Relaxed structures from a DFT study of AlH(CH3)2F adsorbed on Al-terminated Al3Ta(110)

They can include metastable forms and reference structures, such as a clean host or a free molecule. Learned potentials proposed many of the starting structures, and made any amorphous part.

A slab (Al67C2FH7Ta18), relaxed in rev-vdW-DF2 with the first 48 atoms held:
95
Lattice="10.8783 0 0 -2.7196 12.8247 0 0 0 27.5" pbc="T T F"
Al 1.36 2.138 6
Al 4.079 2.138 6
Al 6.799 2.138 6
Al 9.518 2.138 6
Al -1.36 6.412 6
Al 1.36 6.412 6
Al 4.079 6.412 6
Al 6.799 6.412 6
Al -1.36 10.687 6
Al 1.36 10.687 6
Al 4.079 10.687 6
Al 6.799 10.687 6
Al 0 0 7.36
Ta 2.72 0 7.36
Al 5.439 0 7.36
Ta 8.159 0 7.36
Ta 0 4.275 7.36
Al 2.72 4.275 7.36
Ta 5.439 4.275 7.36
Al 8.159 4.275 7.36
Al 0 8.55 7.36
Ta 2.72 8.55 7.36
Al 5.439 8.55 7.36
Ta 8.159 8.55 7.36
Al 1.36 2.138 8.72
Al 4.079 2.138 8.72
Al 6.799 2.138 8.72
Al 9.518 2.138 8.72
Al -1.36 6.412 8.72
Al 1.36 6.412 8.72
Al 4.079 6.412 8.72
Al 6.799 6.412 8.72
Al -1.36 10.687 8.72
Al 1.36 10.687 8.72
Al 4.079 10.687 8.72
Al 6.799 10.687 8.72
Ta 0 0 10.079
Al 2.72 0 10.079
Ta 5.439 0 10.079
Al 8.159 0 10.079
Al 0 4.275 10.079
Ta 2.72 4.275 10.079
Al 5.439 4.275 10.079
Ta 8.159 4.275 10.079
Ta 0 8.55 10.079
Al 2.72 8.55 10.079
Ta 5.439 8.55 10.079
Al 8.159 8.55 10.079
Al 1.358 2.133 11.415
Al 4.08 2.141 11.413
Al 6.799 2.142 11.411
Al 9.521 2.133 11.414
Al -1.358 6.415 11.415
Al 1.358 6.409 11.413
Al 4.08 6.41 11.412
Al 6.798 6.417 11.416
Al -1.36 10.685 11.431
Al 1.358 10.689 11.396
Al 4.08 10.691 11.4
Al 6.8 10.685 11.426
Ta 0.002 4.269 12.796
Ta 5.438 4.278 12.79
Ta 2.719 8.547 12.782
Ta 8.164 8.568 12.773
Ta 0.006 12.813 12.783
Ta 5.431 12.821 12.774
Al 5.441 0.014 12.983
Al 2.72 4.271 13.003
Al 8.159 4.278 13.009
Al -0.003 8.566 13.007
Al 5.444 8.57 13.013
Al 8.156 12.762 13.034
Al 1.36 2.122 14.05
Al 6.803 2.129 14.049
Al 9.516 2.121 14.048
Al 1.356 6.413 14.049
Al 4.085 6.415 14.049
Al 1.383 10.704 14.017
Al 4.067 10.705 14.022
Al 4.079 2.129 14.051
Al 6.808 6.431 14.053
Al 9.509 6.43 14.053
Al -1.333 10.664 14.171
Al 6.77 10.668 14.17
H 6.787 10.688 15.903
F -1.428 10.697 16.031
H -0.078 0.642 16.647
Al 7.995 10.942 17.108
C 10.668 0.025 17.554
H 7.929 8.459 17.767
H 9.712 0.322 18.012
H 0.591 0.305 18.257
C 7.896 9.411 18.321
H 6.966 9.415 18.911
H 8.733 9.403 19.036

A slab (Al67C2FH7Ta18), relaxed in rev-vdW-DF2 with the first 48 atoms held:
95
Lattice="10.8783 0 0 -2.7196 12.8247 0 0 0 27.5" pbc="T T F"
Al 1.36 2.138 6
Al 4.079 2.138 6
Al 6.799 2.138 6
Al 9.518 2.138 6
Al -1.36 6.412 6
Al 1.36 6.412 6
Al 4.079 6.412 6
Al 6.799 6.412 6
Al -1.36 10.687 6
Al 1.36 10.687 6
Al 4.079 10.687 6
Al 6.799 10.687 6
Al 0 0 7.36
Ta 2.72 0 7.36
Al 5.439 0 7.36
Ta 8.159 0 7.36
Ta 0 4.275 7.36
Al 2.72 4.275 7.36
Ta 5.439 4.275 7.36
Al 8.159 4.275 7.36
Al 0 8.55 7.36
Ta 2.72 8.55 7.36
Al 5.439 8.55 7.36
Ta 8.159 8.55 7.36
Al 1.36 2.138 8.72
Al 4.079 2.138 8.72
Al 6.799 2.138 8.72
Al 9.518 2.138 8.72
Al -1.36 6.412 8.72
Al 1.36 6.412 8.72
Al 4.079 6.412 8.72
Al 6.799 6.412 8.72
Al -1.36 10.687 8.72
Al 1.36 10.687 8.72
Al 4.079 10.687 8.72
Al 6.799 10.687 8.72
Ta 0 0 10.079
Al 2.72 0 10.079
Ta 5.439 0 10.079
Al 8.159 0 10.079
Al 0 4.275 10.079
Ta 2.72 4.275 10.079
Al 5.439 4.275 10.079
Ta 8.159 4.275 10.079
Ta 0 8.55 10.079
Al 2.72 8.55 10.079
Ta 5.439 8.55 10.079
Al 8.159 8.55 10.079
Al 1.362 2.14 11.415
Al 4.078 2.134 11.413
Al 6.8 2.135 11.412
Al 9.517 2.142 11.416
Al -1.359 6.41 11.425
Al 1.359 6.41 11.431
Al 4.078 6.414 11.396
Al 6.799 6.416 11.4
Al -1.358 10.683 11.414
Al 1.358 10.683 11.415
Al 4.08 10.69 11.413
Al 6.799 10.691 11.411
Ta 8.158 0.003 12.79
Ta 0.005 4.293 12.772
Ta 5.438 4.272 12.782
Ta 2.725 8.538 12.783
Ta 8.151 8.546 12.774
Ta 0.002 12.819 12.796
Al 0 0.003 13.009
Al 2.717 4.291 13.007
Al 8.164 4.295 13.013
Al -0.002 8.487 13.034
Al 5.441 8.564 12.983
Al 2.72 12.82 13.003
Al 4.076 2.138 14.049
Al 6.805 2.14 14.049
Al 4.102 6.429 14.017
Al 6.787 6.43 14.022
Al -1.362 10.671 14.049
Al 6.803 10.679 14.049
Al 1.35 2.155 14.053
Al 9.528 2.156 14.053
Al 1.36 10.672 14.051
Al 4.078 10.679 14.051
Al 1.387 6.389 14.17
Al 9.49 6.393 14.168
H 9.505 6.413 15.901
F 1.292 6.418 16.029
H -0.092 9.163 16.716
Al -0.165 6.628 17.112
C -0.214 8.523 17.608
H -0.226 4.127 17.682
H -1.168 8.806 18.081
C -0.265 5.057 18.271
H 0.592 8.789 18.312
H 9.68 5.037 18.856
H 0.569 5.024 18.991

A slab (Al67C2FH7Ta18), relaxed in rev-vdW-DF2 with the first 48 atoms held:
95
Lattice="10.8783 0 0 -2.7196 12.8247 0 0 0 27.5" pbc="T T F"
Al 1.36 2.138 6
Al 4.079 2.138 6
Al 6.799 2.138 6
Al 9.518 2.138 6
Al -1.36 6.412 6
Al 1.36 6.412 6
Al 4.079 6.412 6
Al 6.799 6.412 6
Al -1.36 10.687 6
Al 1.36 10.687 6
Al 4.079 10.687 6
Al 6.799 10.687 6
Al 0 0 7.36
Ta 2.72 0 7.36
Al 5.439 0 7.36
Ta 8.159 0 7.36
Ta 0 4.275 7.36
Al 2.72 4.275 7.36
Ta 5.439 4.275 7.36
Al 8.159 4.275 7.36
Al 0 8.55 7.36
Ta 2.72 8.55 7.36
Al 5.439 8.55 7.36
Ta 8.159 8.55 7.36
Al 1.36 2.138 8.72
Al 4.079 2.138 8.72
Al 6.799 2.138 8.72
Al 9.518 2.138 8.72
Al -1.36 6.412 8.72
Al 1.36 6.412 8.72
Al 4.079 6.412 8.72
Al 6.799 6.412 8.72
Al -1.36 10.687 8.72
Al 1.36 10.687 8.72
Al 4.079 10.687 8.72
Al 6.799 10.687 8.72
Ta 0 0 10.079
Al 2.72 0 10.079
Ta 5.439 0 10.079
Al 8.159 0 10.079
Al 0 4.275 10.079
Ta 2.72 4.275 10.079
Al 5.439 4.275 10.079
Ta 8.159 4.275 10.079
Ta 0 8.55 10.079
Al 2.72 8.55 10.079
Ta 5.439 8.55 10.079
Al 8.159 8.55 10.079
Al 1.36 2.134 11.399
Al 4.08 2.139 11.427
Al 6.798 2.14 11.429
Al 9.517 2.135 11.397
Al -1.361 6.415 11.412
Al 1.361 6.416 11.413
Al 4.078 6.409 11.414
Al 6.801 6.408 11.416
Al -1.361 10.683 11.413
Al 1.362 10.692 11.414
Al 4.077 10.691 11.416
Al 6.799 10.684 11.412
Ta 2.711 0.005 12.774
Ta 8.164 0.01 12.783
Ta 0.001 4.278 12.782
Ta 5.442 4.257 12.772
Ta 8.159 8.547 12.79
Ta 2.719 8.555 12.795
Al 5.437 0.062 13.035
Al 2.725 4.258 13.013
Al 8.156 4.256 13.007
Al 5.439 8.548 13.009
Al 0 8.553 13.002
Al 8.16 12.811 12.982
Al 1.347 2.12 14.021
Al 9.541 2.121 14.017
Al 1.364 6.412 14.05
Al 9.514 6.409 14.049
Al -1.358 10.696 14.049
Al 1.36 10.703 14.049
Al 4.089 6.396 14.052
Al 6.79 6.392 14.052
Al 4.082 10.703 14.05
Al 6.795 10.695 14.051
Al 4.05 2.158 14.167
Al 6.826 2.16 14.171
H 4.063 2.139 15.899
F 6.728 2.13 16.03
H 2.606 12.228 16.774
Al 5.27 1.947 17.115
H 5.212 4.461 17.63
C 5.213 0.064 17.652
H 1.54 12.623 18.137
C 5.174 3.544 18.24
H 3.301 12.634 18.357
H 4.243 3.578 18.827
H 6.01 3.592 18.956

A slab (Al67C2FH7Ta18), relaxed in rev-vdW-DF2 with the first 48 atoms held:
95
Lattice="10.8783 0 0 -2.7196 12.8247 0 0 0 27.5" pbc="T T F"
Al 1.36 2.138 6
Al 4.079 2.138 6
Al 6.799 2.138 6
Al 9.518 2.138 6
Al -1.36 6.412 6
Al 1.36 6.412 6
Al 4.079 6.412 6
Al 6.799 6.412 6
Al -1.36 10.687 6
Al 1.36 10.687 6
Al 4.079 10.687 6
Al 6.799 10.687 6
Al 0 0 7.36
Ta 2.72 0 7.36
Al 5.439 0 7.36
Ta 8.159 0 7.36
Ta 0 4.275 7.36
Al 2.72 4.275 7.36
Ta 5.439 4.275 7.36
Al 8.159 4.275 7.36
Al 0 8.55 7.36
Ta 2.72 8.55 7.36
Al 5.439 8.55 7.36
Ta 8.159 8.55 7.36
Al 1.36 2.138 8.72
Al 4.079 2.138 8.72
Al 6.799 2.138 8.72
Al 9.518 2.138 8.72
Al -1.36 6.412 8.72
Al 1.36 6.412 8.72
Al 4.079 6.412 8.72
Al 6.799 6.412 8.72
Al -1.36 10.687 8.72
Al 1.36 10.687 8.72
Al 4.079 10.687 8.72
Al 6.799 10.687 8.72
Ta 0 0 10.079
Al 2.72 0 10.079
Ta 5.439 0 10.079
Al 8.159 0 10.079
Al 0 4.275 10.079
Ta 2.72 4.275 10.079
Al 5.439 4.275 10.079
Ta 8.159 4.275 10.079
Ta 0 8.55 10.079
Al 2.72 8.55 10.079
Ta 5.439 8.55 10.079
Al 8.159 8.55 10.079
Al 1.358 2.139 11.396
Al 4.08 2.141 11.4
Al 6.8 2.135 11.425
Al 9.518 2.135 11.431
Al 1.361 6.415 11.413
Al 4.079 6.417 11.411
Al 6.801 6.408 11.414
Al 9.516 6.408 11.415
Al -1.361 10.684 11.413
Al 1.361 10.684 11.412
Al 4.078 10.692 11.416
Al 6.801 10.69 11.415
Ta 8.164 0.018 12.772
Ta 0.006 4.263 12.783
Ta 5.431 4.271 12.775
Ta 8.16 8.544 12.796
Ta 2.719 8.553 12.79
Ta -0.001 12.822 12.782
Al -0.003 0.017 13.007
Al 5.445 0.02 13.013
Al 8.156 4.213 13.034
Al 2.721 4.289 12.983
Al 0.001 8.546 13.003
Al 5.439 8.553 13.009
Al 1.383 2.154 14.017
Al 4.067 2.155 14.022
Al 4.084 6.404 14.049
Al 6.797 6.396 14.049
Al -1.363 10.688 14.049
Al 1.366 10.69 14.049
Al 1.359 6.404 14.051
Al 9.519 6.397 14.051
Al 4.089 10.706 14.053
Al 6.789 10.705 14.053
Al 6.77 2.118 14.169
Al 9.546 2.115 14.17
H 6.785 2.138 15.901
F 9.45 2.147 16.029
H 8.057 4.888 16.735
Al 7.993 2.349 17.113
C 7.94 4.241 17.621
H 5.215 12.669 17.673
H 6.986 4.516 18.099
C 7.899 0.772 18.266
H 8.746 4.503 18.326
H 6.97 0.75 18.856
H 8.737 0.738 18.98

A slab (Al67C2FH7Ta18), relaxed in rev-vdW-DF2 with the first 48 atoms held:
95
Lattice="10.8783 0 0 -2.7196 12.8247 0 0 0 27.5" pbc="T T F"
Al 1.36 2.138 6
Al 4.079 2.138 6
Al 6.799 2.138 6
Al 9.518 2.138 6
Al -1.36 6.412 6
Al 1.36 6.412 6
Al 4.079 6.412 6
Al 6.799 6.412 6
Al -1.36 10.687 6
Al 1.36 10.687 6
Al 4.079 10.687 6
Al 6.799 10.687 6
Al 0 0 7.36
Ta 2.72 0 7.36
Al 5.439 0 7.36
Ta 8.159 0 7.36
Ta 0 4.275 7.36
Al 2.72 4.275 7.36
Ta 5.439 4.275 7.36
Al 8.159 4.275 7.36
Al 0 8.55 7.36
Ta 2.72 8.55 7.36
Al 5.439 8.55 7.36
Ta 8.159 8.55 7.36
Al 1.36 2.138 8.72
Al 4.079 2.138 8.72
Al 6.799 2.138 8.72
Al 9.518 2.138 8.72
Al -1.36 6.412 8.72
Al 1.36 6.412 8.72
Al 4.079 6.412 8.72
Al 6.799 6.412 8.72
Al -1.36 10.687 8.72
Al 1.36 10.687 8.72
Al 4.079 10.687 8.72
Al 6.799 10.687 8.72
Ta 0 0 10.079
Al 2.72 0 10.079
Ta 5.439 0 10.079
Al 8.159 0 10.079
Al 0 4.275 10.079
Ta 2.72 4.275 10.079
Al 5.439 4.275 10.079
Ta 8.159 4.275 10.079
Ta 0 8.55 10.079
Al 2.72 8.55 10.079
Ta 5.439 8.55 10.079
Al 8.159 8.55 10.079
Al 1.36 2.147 11.42
Al 4.077 2.133 11.421
Al 6.794 2.129 11.415
Al 9.517 2.143 11.416
Al -1.359 6.404 11.394
Al 4.08 6.418 11.392
Al 6.797 6.408 11.411
Al -1.354 10.691 11.39
Al 1.364 10.68 11.441
Al 4.08 10.686 11.421
Al 6.8 10.695 11.395
Al 1.359 6.419 11.46
Ta -0.014 4.293 12.795
Ta 5.432 4.269 12.799
Ta 8.16 8.547 12.769
Ta 2.75 8.563 12.761
Ta -0.003 12.803 12.803
Ta 5.444 12.817 12.787
Al 0.008 8.532 12.927
Al 0.003 0.024 12.984
Al 8.148 4.266 13
Al 5.46 8.579 12.964
Al 2.703 4.314 13.078
Al 2.714 12.746 13.056
Al 4.097 6.447 14
Al 6.794 6.42 14.048
Al 9.492 6.403 14.02
Al -1.383 10.692 13.998
Al 6.837 10.706 14.017
Al 1.361 2.138 14.061
Al 4.07 2.124 14.055
Al 6.798 2.12 14.05
Al 9.523 2.144 14.052
Al 4.151 10.688 14.125
Al 1.333 6.489 14.233
Al 1.311 10.568 14.207
Al 2.686 8.679 15.613
H 1.289 7.127 15.784
F 3.912 10.29 15.861
C 1.171 10.095 16.357
H 0.151 9.709 16.496
H 1.153 11.191 16.505
H 3.615 6.59 16.907
C 3.621 7.683 17.053
H 4.668 8.015 17.149
H 1.748 9.773 17.25
H 3.13 7.859 18.027
